Relaxed crystal structures

Re3N (P63/mmc), relaxed in r2SCAN:
{"group": "P6_3/mmc", "cell": {"a": 2.76, "c": 14.858}, "sites": [["Re", "4f", "1/3", "2/3", 0.6519], ["Re", "2a", 0, 0, 0], ["N", "2c", "1/3", "2/3", 0.25]]}

Re3N (P63/mmc), relaxed in r2SCAN:
{"group": "P6_3/mmc", "cell": {"a": 2.803, "c": 14.388}, "sites": [["Re", "4f", "1/3", "2/3", 0.6513], ["Re", "2a", 0, 0, 0], ["N", "2b", 0, 0, 0.25]]}

W2RuN (P63/mmc), relaxed in r2SCAN:
{"group": "P6_3/mmc", "cell": {"a": 2.806, "c": 14.683}, "sites": [["W", "4f", "1/3", "2/3", 0.6511], ["Ru", "2a", 0, 0, 0], ["N", "2c", "1/3", "2/3", 0.25]]}

MgReN2 (P63/mmc), relaxed in r2SCAN:
{"group": "P6_3/mmc", "cell": {"a": 2.897, "c": 10.711}, "sites": [["Mg", "2a", 0, 0, 0], ["Re", "2c", "1/3", "2/3", 0.25], ["N", "4f", "1/3", "2/3", 0.627]]}

NiWN2 (P63/mmc), relaxed in r2SCAN:
{"group": "P6_3/mmc", "cell": {"a": 2.884, "c": 10.563}, "sites": [["Ni", "2a", 0, 0, 0], ["W", "2c", "1/3", "2/3", 0.25], ["N", "4f", "1/3", "2/3", 0.6271]]}

CoMoN2 (P63/mmc), relaxed in r2SCAN:
{"group": "P6_3/mmc", "cell": {"a": 2.889, "c": 10.562}, "sites": [["Co", "2a", 0, 0, 0], ["Mo", "2c", "1/3", "2/3", 0.25], ["N", "4f", "1/3", "2/3", 0.6277]]}

FeWN2 (P63/mmc), relaxed in r2SCAN:
{"group": "P6_3/mmc", "cell": {"a": 2.887, "c": 10.85}, "sites": [["Fe", "2a", 0, 0, 0], ["W", "2c", "1/3", "2/3", 0.25], ["N", "4f", "1/3", "2/3", 0.6306]]}

Mo2GaN (P63/mmc), relaxed in PBEsol:
{"group": "P6_3/mmc", "cell": {"a": 2.845, "c": 14.254}, "sites": [["Mo", "4f", "1/3", "2/3", 0.5956], ["Ga", "2c", "1/3", "2/3", 0.25], ["N", "2a", 0, 0, 0]]}

Mo2ZnN (P63/mmc), relaxed in PBEsol:
{"group": "P6_3/mmc", "cell": {"a": 2.819, "c": 14.475}, "sites": [["Mo", "4f", "1/3", "2/3", 0.6553], ["Zn", "2a", 0, 0, 0], ["N", "2c", "1/3", "2/3", 0.25]]}

Mo2PtN (P63/mmc), relaxed in r2SCAN:
{"group": "P6_3/mmc", "cell": {"a": 2.8, "c": 14.972}, "sites": [["Mo", "4f", "1/3", "2/3", 0.6549], ["Pt", "2a", 0, 0, 0], ["N", "2c", "1/3", "2/3", 0.25]]}
